Relaxed structures: K2PdF3Cl

One point defect at a time was put into K2PdF3Cl: Cl vacancy; Pd vacancy; Cl-on-Pd antisite. The perfect cell has 28 atoms. Its lattice was held, and the atoms relaxed.

K2PdF3Cl (Amm2), relaxed in r2SCAN:
{"group": "Amm2", "cell": {"a": 3.589, "b": 9.654, "c": 7.981}, "sites": [["Cl", "2b", 0.5, 0, 0.5569], ["F", "2b", 0.5, 0, 0.0211], ["F", "4e", 0.5, 0.2044, 0.265], ["K", "4d", 0, 0.2165, 0.9977], ["Pd", "2b", 0.5, 0, 0.2728]]}

A neutral Cl vacancy in K2PdF3Cl (Amm2), 28-atom cell, spin-polarized, relaxed in r2SCAN:
{"group": "Imm2", "cell": {"a": 9.654, "b": 14.357, "c": 7.981}, "sites": [["Cl", "2a", 0, 0, 0.55], ["Cl", "4d", 0, 0.2702, 0.5602], ["F", "2a", 0, 0, 0.0155], ["F", "2b", 0, 0.5, 0.0004], ["F", "4c", 0.2051, 0, 0.2581], ["F", "4c", 0.2133, 0.5, 0.2766], ["F", "4d", 0, 0.2481, 0.0254], ["F", "8e", 0.2042, 0.252, 0.2684], ["K", "8e", 0.2079, 0.126, 0.9925], ["K", "8e", 0.213, 0.378, 0.0024], ["Pd", "2a", 0, 0, 0.2664], ["Pd", "2b", 0, 0.5, 0.2755], ["Pd", "4d", 0, 0.2556, 0.2768]]}

A neutral Cl vacancy in K2PdF3Cl (Amm2), 28-atom cell, spin-polarized, relaxed in PBEsol:
{"group": "Imm2", "cell": {"a": 9.526, "b": 14.372, "c": 8.06}, "sites": [["Cl", "2a", 0, 0, 0.5435], ["Cl", "4d", 0, 0.2677, 0.5533], ["F", "2a", 0, 0, 0.0176], ["F", "2b", 0, 0.5, 0.0029], ["F", "4c", 0.207, 0, 0.2581], ["F", "4c", 0.2135, 0.5, 0.2773], ["F", "4d", 0, 0.2482, 0.0273], ["F", "8e", 0.2063, 0.2524, 0.2684], ["K", "8e", 0.2106, 0.1258, 0.9946], ["K", "8e", 0.2146, 0.3779, 0.0042], ["Pd", "2a", 0, 0, 0.2654], ["Pd", "2b", 0, 0.5, 0.274], ["Pd", "4d", 0, 0.2556, 0.2755]]}

A neutral Pd vacancy in K2PdF3Cl (Amm2), 28-atom cell, spin-polarized, relaxed in r2SCAN:
{"group": "Imm2", "cell": {"a": 9.654, "b": 14.357, "c": 7.981}, "sites": [["Cl", "2a", 0, 0, 0.5539], ["Cl", "2b", 0, 0.5, 0.638], ["Cl", "4d", 0, 0.2407, 0.5571], ["F", "2a", 0, 0, 0.0232], ["F", "2b", 0, 0.5, 0.9254], ["F", "4c", 0.2015, 0, 0.2657], ["F", "4c", 0.2039, 0.5, 0.259], ["F", "4d", 0, 0.2298, 0.0265], ["F", "8e", 0.2026, 0.2299, 0.2685], ["K", "8e", 0.2003, 0.3819, 0.014], ["K", "8e", 0.2311, 0.1197, 0.9808], ["Pd", "2a", 0, 0, 0.2719], ["Pd", "4d", 0, 0.2236, 0.2756]]}

A neutral Pd vacancy in K2PdF3Cl (Amm2), 28-atom cell, spin-polarized, relaxed in PBEsol:
{"group": "Imm2", "cell": {"a": 9.526, "b": 14.372, "c": 8.06}, "sites": [["Cl", "2a", 0, 0, 0.5474], ["Cl", "2b", 0, 0.5, 0.6355], ["Cl", "4d", 0, 0.2336, 0.5515], ["F", "2a", 0, 0, 0.0272], ["F", "2b", 0, 0.5, 0.9188], ["F", "4c", 0.2042, 0, 0.2664], ["F", "4c", 0.2114, 0.5, 0.2596], ["F", "4d", 0, 0.2373, 0.0297], ["F", "8e", 0.2051, 0.2337, 0.2692], ["K", "8e", 0.2015, 0.3826, 0.014], ["K", "8e", 0.2317, 0.1196, 0.9838], ["Pd", "2a", 0, 0, 0.2723], ["Pd", "4d", 0, 0.2289, 0.275]]}

A neutral Cl-on-Pd antisite in K2PdF3Cl (Amm2), 28-atom cell, spin-polarized, relaxed in r2SCAN:
{"group": "Imm2", "cell": {"a": 9.654, "b": 14.357, "c": 7.981}, "sites": [["Cl", "2a", 0, 0, 0.5471], ["Cl", "2b", 0, 0.5, 0.3076], ["Cl", "2b", 0, 0.5, 0.5729], ["Cl", "4d", 0, 0.2489, 0.5569], ["F", "2a", 0, 0, 0.0202], ["F", "2b", 0, 0.5, 0.043], ["F", "4c", 0.204, 0, 0.2603], ["F", "4c", 0.2299, 0, 0.7462], ["F", "4d", 0, 0.2441, 0.0226], ["F", "8e", 0.2037, 0.2417, 0.2658], ["K", "8e", 0.2116, 0.124, 0.98], ["K", "8e", 0.2134, 0.3779, 0.0107], ["Pd", "2a", 0, 0, 0.2691], ["Pd", "4d", 0, 0.2404, 0.2736]]}

A neutral Cl-on-Pd antisite in K2PdF3Cl (Amm2), 28-atom cell, spin-polarized, relaxed in PBEsol:
{"group": "Imm2", "cell": {"a": 9.526, "b": 14.372, "c": 8.06}, "sites": [["Cl", "2a", 0, 0, 0.5444], ["Cl", "2b", 0, 0.5, 0.2967], ["Cl", "2b", 0, 0.5, 0.5603], ["Cl", "4d", 0, 0.2494, 0.5504], ["F", "2a", 0, 0, 0.0249], ["F", "2b", 0, 0.5, 0.0427], ["F", "4c", 0.206, 0, 0.2627], ["F", "4c", 0.2285, 0, 0.7485], ["F", "4d", 0, 0.2438, 0.025], ["F", "8e", 0.2057, 0.2421, 0.2662], ["K", "8e", 0.2126, 0.1235, 0.9815], ["K", "8e", 0.2176, 0.3776, 0.0139], ["Pd", "2a", 0, 0, 0.2709], ["Pd", "4d", 0, 0.2406, 0.2728]]}
